Relaxed crystal structures

In3AsTeSe2 (Cm), relaxed in r2SCAN+rVV10:
{"group": "Cm", "cell": {"a": 13.888, "b": 4.24, "c": 7.481, "beta": 99.71}, "sites": [["In", "2a", 0, 0, 0], ["In", "2a", 0.2327, 0, 0.7731], ["In", "2a", 0.4925, 0, 0.5147], ["As", "2a", 0.4253, 0, 0.8196], ["Te", "2a", 0.9032, 0, 0.3054], ["Se", "2a", 0.1843, 0, 0.0843], ["Se", "2a", 0.683, 0, 0.5559]]}
